Relaxed surfaces of ThN9Sc8 (P-3m1)

Miller indices refer to the conventional cell with roughly a = 3.2 Å, c = 23.8 Å. A slab's termination, or an adsorbate's site, needn't be the most stable one. Unless it was free, the lattice is the bulk crystal's, which may come from another functional.

A (01-16) slab (45 N, 40 Sc and 5 Th atoms), relaxed in r2SCAN:
90
Lattice="3.2232 0 0 0 29.2448 0 0 0 25.1598" pbc="T T F"
Th 0 29.043 7.59
N 1.612 1.603 7.809
Sc 0 3.602 7.945
N 1.612 27.317 7.883
N 1.612 5.057 7.95
Sc 0 6.755 8.108
N 1.612 8.271 8.135
N 1.612 20.979 8.13
Sc 0 22.51 8.142
N 1.612 24.157 8.091
Sc 0 25.628 8.095
Sc 0 9.9 8.192
N 1.612 11.438 8.187
Sc 0 13.045 8.205
N 1.612 14.612 8.177
Sc 0 16.203 8.183
N 1.612 17.795 8.153
Sc 0 19.362 8.162
N 0 3.531 10.028
N 0 28.963 9.986
Th 1.612 1.616 10.224
Sc 1.612 5.071 10.224
N 0 25.796 10.227
Sc 1.612 27.374 10.233
N 0 6.7 10.263
Sc 1.612 8.27 10.335
N 0 16.214 10.345
Sc 1.612 17.803 10.348
N 0 19.397 10.321
Sc 1.612 20.976 10.331
N 0 22.587 10.295
Sc 1.612 24.161 10.312
N 0 9.851 10.368
Sc 1.612 11.447 10.388
N 0 13.031 10.369
Sc 1.612 14.628 10.37
N 1.612 5.155 12.448
Sc 0 6.647 12.499
N 1.612 24.207 12.524
Sc 0 25.806 12.53
N 1.612 27.392 12.495
Th 0 3.197 12.58
Sc 0 9.834 12.63
N 1.612 11.432 12.636
Sc 0 13.044 12.61
N 1.612 14.629 12.605
Sc 0 16.231 12.59
N 1.612 17.82 12.58
Sc 0 19.409 12.57
N 1.612 21.01 12.555
Sc 0 22.595 12.55
N 1.612 1.24 12.712
N 1.612 8.247 12.664
Sc 0 28.992 12.661
Sc 1.612 11.479 14.848
Sc 1.612 14.663 14.829
N 0 16.242 14.839
Sc 1.612 17.837 14.812
N 0 19.425 14.815
Sc 1.612 21.011 14.79
N 0 22.609 14.791
Sc 1.612 24.193 14.772
N 0 25.788 14.792
Sc 1.612 27.369 14.825
Sc 1.612 1.324 14.935
Th 1.612 4.779 14.936
Sc 1.612 8.265 14.927
N 0 9.843 14.933
N 0 13.052 14.865
N 0 28.94 14.896
N 0 2.864 15.132
N 0 6.676 15.174
Sc 0 13.13 17.018
N 1.612 14.661 17.03
Sc 0 16.277 16.998
N 1.612 17.845 17.007
Sc 0 19.437 16.977
N 1.612 21.027 16.983
Sc 0 22.594 16.955
N 1.612 24.201 16.973
Sc 0 25.739 16.967
N 1.612 27.368 17.025
Sc 0 10.011 17.065
N 1.612 11.482 17.069
Sc 0 28.884 17.052
N 1.612 1.337 17.21
Sc 0 2.792 17.214
N 1.612 8.322 17.276
N 1.612 4.791 17.351
Th 0 6.596 17.57

A (01-16) slab with N7Sc8Th beyond the crystal's formula (43 N, 40 Sc and 5 Th atoms), relaxed in r2SCAN:
88
Lattice="3.2232 0 0 0 29.2448 0 0 0 25.1088" pbc="T T F"
Th 0 28.862 7.654
N 1.612 27.162 7.885
Sc 0 3.896 7.988
N 1.612 5.235 8.028
N 1.612 24.052 8.045
N 1.612 17.766 8.119
Sc 0 19.326 8.116
N 1.612 20.913 8.083
Sc 0 22.448 8.087
Sc 0 25.533 8.055
Sc 0 6.913 8.197
N 1.612 8.361 8.199
Sc 0 9.969 8.241
N 1.612 11.483 8.206
Sc 0 13.07 8.203
N 1.612 14.62 8.163
Sc 0 16.195 8.155
Th 1.612 1.55 10.04
N 0 3.601 10.054
N 0 28.854 10.076
N 0 22.519 10.248
N 0 25.69 10.192
Sc 1.612 27.298 10.198
Sc 1.612 5.161 10.32
N 0 6.761 10.347
N 0 16.219 10.325
Sc 1.612 17.79 10.316
N 0 19.366 10.284
Sc 1.612 20.934 10.282
Sc 1.612 24.092 10.257
Sc 1.612 8.334 10.439
N 0 9.915 10.406
Sc 1.612 11.497 10.413
N 0 13.07 10.372
Sc 1.612 14.648 10.36
Sc 0 25.732 12.447
N 1.612 27.323 12.432
Sc 0 28.942 12.446
N 1.612 1.245 12.541
Sc 0 19.392 12.535
N 1.612 20.974 12.513
Sc 0 22.546 12.495
N 1.612 24.14 12.468
Th 0 3.197 12.554
N 1.612 5.149 12.568
N 1.612 11.499 12.641
Sc 0 13.093 12.614
N 1.612 14.665 12.596
Sc 0 16.247 12.574
N 1.612 17.82 12.554
Sc 0 6.697 12.663
N 1.612 8.317 12.677
Sc 0 9.907 12.662
Sc 1.612 20.991 14.749
N 0 22.57 14.737
Sc 1.612 24.143 14.696
N 0 25.724 14.703
Sc 1.612 27.305 14.67
Sc 1.612 1.233 14.789
Sc 1.612 14.705 14.826
N 0 16.273 14.824
Sc 1.612 17.849 14.793
N 0 19.42 14.784
N 0 28.878 14.762
Sc 1.612 8.342 14.91
N 0 9.949 14.917
Sc 1.612 11.547 14.851
N 0 13.12 14.861
N 0 6.786 15.033
N 0 2.793 15.055
Th 1.612 4.844 15.069
N 1.612 21.019 16.946
Sc 0 22.57 16.906
N 1.612 24.157 16.903
Sc 0 25.67 16.868
N 1.612 27.278 16.91
Sc 0 28.726 16.912
Sc 0 13.192 17.022
N 1.612 14.726 17.026
Sc 0 16.313 16.993
N 1.612 17.873 16.99
Sc 0 19.444 16.954
N 1.612 1.159 17.08
Sc 0 2.499 17.121
Sc 0 10.106 17.054
N 1.612 11.588 17.064
N 1.612 8.478 17.224
Th 0 6.778 17.455

A (01-16) slab with N7Sc8Th beyond the crystal's formula (43 N, 40 Sc and 5 Th atoms), relaxed in r2SCAN:
88
Lattice="3.2232 0 0 0 29.2448 0 0 0 25.1598" pbc="T T F"
Th 0 29.068 7.599
N 1.612 1.647 7.809
Sc 0 3.577 7.939
N 1.612 5.058 7.944
N 1.612 27.316 7.895
Sc 0 6.716 8.101
N 1.612 8.268 8.123
N 1.612 14.62 8.143
N 1.612 20.971 8.109
N 1.612 24.158 8.095
Sc 0 25.696 8.109
Sc 0 9.833 8.193
N 1.612 11.436 8.172
Sc 0 12.923 8.216
Sc 0 15.99 8.169
Sc 0 19.591 8.152
Sc 0 22.642 8.166
N 0 3.525 10.025
N 0 28.983 9.984
Th 1.612 1.627 10.23
Sc 1.612 5.062 10.219
N 0 25.824 10.239
Sc 1.612 27.398 10.24
N 0 6.681 10.254
Sc 1.612 8.242 10.338
N 0 16.209 10.295
N 0 19.403 10.278
N 0 22.614 10.3
Sc 1.612 24.206 10.333
N 0 9.825 10.358
Sc 1.612 11.404 10.404
N 0 13.005 10.356
Sc 1.612 14.59 10.397
Sc 1.612 17.806 10.399
Sc 1.612 21.021 10.362
N 1.612 5.148 12.439
Sc 0 6.628 12.495
N 1.612 24.227 12.534
Sc 0 25.838 12.533
N 1.612 27.41 12.506
Th 0 3.197 12.58
Sc 0 9.801 12.627
N 1.612 11.412 12.625
Sc 0 13.008 12.607
N 1.612 14.623 12.598
Sc 0 16.204 12.589
N 1.612 17.82 12.58
Sc 0 19.436 12.571
N 1.612 21.017 12.562
Sc 0 22.631 12.553
N 1.612 1.247 12.72
N 1.612 8.229 12.654
Sc 0 29.011 12.665
Sc 1.612 11.433 14.827
Sc 1.612 14.618 14.798
Sc 1.612 17.833 14.76
Sc 1.612 21.05 14.763
N 0 22.634 14.803
Sc 1.612 24.236 14.756
N 0 25.814 14.802
Sc 1.612 27.398 14.822
Sc 1.612 1.332 14.941
Th 1.612 4.768 14.93
Sc 1.612 8.242 14.92
N 0 9.815 14.921
N 0 13.025 14.86
N 0 16.236 14.881
N 0 19.43 14.865
N 0 28.958 14.906
N 0 2.87 15.134
N 0 6.656 15.176
Sc 0 22.716 16.944
Sc 0 12.998 16.994
Sc 0 16.049 17.007
Sc 0 19.65 16.99
N 1.612 21.019 17.017
N 1.612 24.204 16.988
Sc 0 25.807 16.966
N 1.612 27.371 17.037
Sc 0 9.943 17.051
N 1.612 11.481 17.065
N 1.612 14.668 17.051
Sc 0 28.923 17.059
N 1.612 1.336 17.216
Sc 0 2.817 17.221
N 1.612 8.323 17.265
N 1.612 4.748 17.351
Th 0 6.571 17.561
